Relaxed structures from a DFT study of these cases:
- interstitial P in ZrSi2 (Cmcm)
- off-center P on Zr's site in ZrSi2 (Cmcm)
- P on Si's site in ZrSi2 (Cmcm)

They can include metastable forms and reference structures, such as a clean host or a free molecule. Learned potentials proposed many of the starting structures, and made any amorphous part.

A periodic cell (PSi143Zr72), relaxed in r2SCAN:
216
Lattice="-11.0661 0 10.9963 -11.0661 0 -10.9963 0 -14.8708 10.9963" pbc="T T T"
Si -12.91 -0.779 -8.241
Si -9.222 -0.766 -8.248
Si -12.91 -3.713 -6.414
Si -9.222 -3.714 -6.414
Zr -11.064 -1.574 -6.413
Si -11.072 -8.208 -4.576
Zr -12.91 -5.855 -4.586
Zr -9.223 -5.861 -4.582
Si -11.065 -3.721 -4.581
Si -16.6 -0.768 -4.581
Si -12.91 -0.769 -4.582
Si -9.221 -0.768 -4.581
Si -5.533 -0.766 -4.581
Si -11.071 -6.665 -2.753
Si -16.599 -3.713 -2.749
Si -12.91 -3.711 -2.75
Si -9.222 -3.713 -2.749
Si -5.534 -3.715 -2.749
Zr -14.756 -1.574 -2.749
Zr -11.065 -1.574 -2.749
Zr -7.376 -1.574 -2.749
Zr -11.087 -13.267 -0.916
Si -9.226 -11.156 -0.916
Si -14.763 -8.184 -0.916
Si -11.058 -8.184 -0.916
Si -7.378 -8.203 -0.916
Zr -16.597 -5.86 -0.916
Zr -12.91 -5.857 -0.916
Zr -9.224 -5.86 -0.916
Zr -5.533 -5.861 -0.916
Si -14.755 -3.721 -0.916
Si -11.066 -3.721 -0.916
Si -7.378 -3.723 -0.916
Si -20.287 -0.769 -0.916
Si -16.6 -0.767 -0.916
Si -12.91 -0.767 -0.916
Si -9.221 -0.767 -0.916
Si -5.534 -0.769 -0.916
Si -1.844 -0.776 -0.916
Si -11.038 -11.15 0.943
Si -7.375 -11.15 0.917
Zr -12.91 -9.041 0.892
Zr -9.223 -9.012 0.916
Si -14.75 -6.665 0.92
Si -11.071 -6.665 0.92
Si -7.378 -6.668 0.917
Si -20.287 -3.715 0.917
Si -16.599 -3.713 0.916
Si -12.91 -3.711 0.917
Si -9.222 -3.713 0.916
Si -5.534 -3.715 0.917
Si -1.844 -3.714 0.916
Zr -18.445 -1.574 0.916
Zr -14.756 -1.574 0.916
Zr -11.065 -1.574 0.916
Zr -7.376 -1.574 0.916
Zr -3.689 -1.575 0.916
Zr -14.753 -13.297 2.748
Zr -11.068 -13.297 2.748
Zr -7.378 -13.297 2.748
Si -12.91 -11.161 2.743
Si -18.444 -8.204 2.749
Si -14.748 -8.208 2.743
Si -11.072 -8.208 2.743
Si -7.377 -8.204 2.749
Si -3.688 -8.204 2.75
Zr -20.288 -5.861 2.749
Zr -16.598 -5.861 2.749
Zr -9.223 -5.861 2.749
Zr -5.533 -5.861 2.749
Zr -1.844 -5.861 2.749
Si -18.443 -3.721 2.749
Si -14.755 -3.721 2.749
Si -11.065 -3.721 2.749
Si -7.377 -3.721 2.749
Si -3.689 -3.723 2.75
Si -16.6 -0.768 2.748
Si -12.91 -0.769 2.749
Si -9.221 -0.768 2.748
Si -5.533 -0.766 2.748
Si -9.216 -11.158 2.755
Zr -12.91 -5.855 2.753
Si -12.91 -14.105 4.582
Si -9.221 -14.102 4.582
Si -18.443 -11.149 4.582
Si -14.755 -11.149 4.583
Si -11.065 -11.149 4.583
Si -7.377 -11.149 4.582
Si -3.689 -11.149 4.581
Zr -16.598 -9.01 4.581
Zr -12.91 -9.011 4.578
Zr -9.223 -9.01 4.581
Zr -5.532 -9.01 4.582
Si -18.443 -6.668 4.582
Si -14.754 -6.671 4.58
Si -11.067 -6.671 4.58
Si -7.377 -6.668 4.582
Si -3.688 -6.671 4.583
Si -16.599 -3.714 4.581
Si -12.91 -3.713 4.581
Si -9.222 -3.714 4.581
Si -5.533 -3.714 4.582
Zr -18.443 -1.574 4.582
Zr -14.757 -1.574 4.581
Zr -11.064 -1.574 4.581
Zr -7.377 -1.574 4.582
Zr -3.691 -1.574 4.583
Zr -18.444 -13.297 6.415
Zr -14.755 -13.297 6.414
Zr -11.066 -13.297 6.414
Zr -7.377 -13.297 6.415
Zr -3.687 -13.297 6.416
Si -16.599 -11.157 6.415
Si -12.91 -11.158 6.413
Si -9.222 -11.157 6.415
Si -5.539 -11.158 6.409
Si -1.844 -11.161 6.421
Si -18.443 -8.204 6.414
Si -14.754 -8.204 6.414
Si -11.067 -8.204 6.414
Si -7.378 -8.204 6.414
Si -3.682 -8.208 6.421
Zr -16.599 -5.861 6.414
Zr -12.91 -5.861 6.414
Zr -9.222 -5.861 6.414
Zr -5.532 -5.861 6.414
Si -18.443 -3.721 6.415
Si -14.755 -3.723 6.414
Si -11.066 -3.723 6.414
Si -7.377 -3.721 6.415
Si -3.689 -3.721 6.415
Si -12.91 -0.779 6.408
Si -9.222 -0.766 6.416
Si -16.6 -14.102 8.248
Si -12.91 -14.103 8.247
Si -9.22 -14.102 8.248
Si -22.104 -11.15 8.221
Si -3.717 -11.15 8.221
Si -18.441 -11.15 8.246
Si -14.755 -11.149 8.247
Si -11.066 -11.149 8.247
Si -7.38 -11.15 8.246
Zr -20.289 -9.012 8.247
Zr -16.599 -9.01 8.247
Zr -12.91 -9.011 8.247
Zr -9.221 -9.01 8.247
Zr -5.532 -9.012 8.247
Si -18.444 -6.668 8.247
Si -14.755 -6.668 8.247
Si -11.066 -6.668 8.247
Si -7.377 -6.668 8.247
Si -3.684 -6.665 8.243
Si -12.91 -3.714 8.248
Si -9.221 -3.715 8.247
Zr -14.755 -1.575 8.247
Zr -11.066 -1.575 8.247
Zr -7.379 -1.574 8.248
Si -5.525 -14.101 8.253
Zr -1.844 -9.041 8.272
Zr -18.447 -13.295 10.08
Zr -14.755 -13.295 10.08
Zr -11.065 -13.295 10.08
Zr -7.374 -13.295 10.08
Zr -3.668 -13.267 10.08
Si -16.6 -11.157 10.08
Si -12.91 -11.158 10.08
Si -9.221 -11.157 10.08
Si -5.529 -11.156 10.08
P -1.844 -11.157 10.08
Si -14.755 -8.203 10.08
Si -11.066 -8.203 10.08
Si -7.377 -8.203 10.08
Zr -12.91 -5.861 10.08
Zr -9.221 -5.861 10.08
Si -14.755 -3.723 10.08
Si -11.066 -3.723 10.08
Si -7.377 -3.723 10.08
Si -20.295 -14.101 11.907
Si -16.6 -14.102 11.912
Si -12.91 -14.103 11.913
Si -9.22 -14.102 11.912
Si -5.525 -14.101 11.907
Si -1.844 -14.129 11.921
Si -3.717 -11.15 11.939
Si -14.755 -11.149 11.913
Si -11.066 -11.149 11.913
Si -7.38 -11.15 11.914
Zr -16.599 -9.01 11.913
Zr -12.91 -9.011 11.913
Zr -9.221 -9.01 11.913
Zr -5.532 -9.012 11.912
Si -14.755 -6.668 11.913
Si -11.066 -6.668 11.913
Si -7.377 -6.668 11.913
Zr -11.066 -1.575 11.913
Zr -14.755 -13.297 13.746
Zr -11.066 -13.297 13.746
Zr -7.377 -13.297 13.745
Si -16.599 -11.157 13.745
Si -12.91 -11.158 13.747
Si -9.222 -11.157 13.745
Si -11.067 -8.204 13.746
Si -11.066 -3.723 13.746
Si -5.539 -11.158 13.751
Si -16.6 -14.102 15.578
Si -12.91 -14.105 15.578
Si -9.221 -14.102 15.578
Si -5.534 -14.102 15.578
Si -11.065 -11.149 15.577
Zr -12.91 -9.011 15.582
Zr -9.223 -9.01 15.579
Si -11.067 -6.671 15.58
Zr -11.068 -13.297 17.412
Si -9.216 -11.158 17.405
Si -12.91 -14.129 19.235
Si -9.229 -14.101 19.249
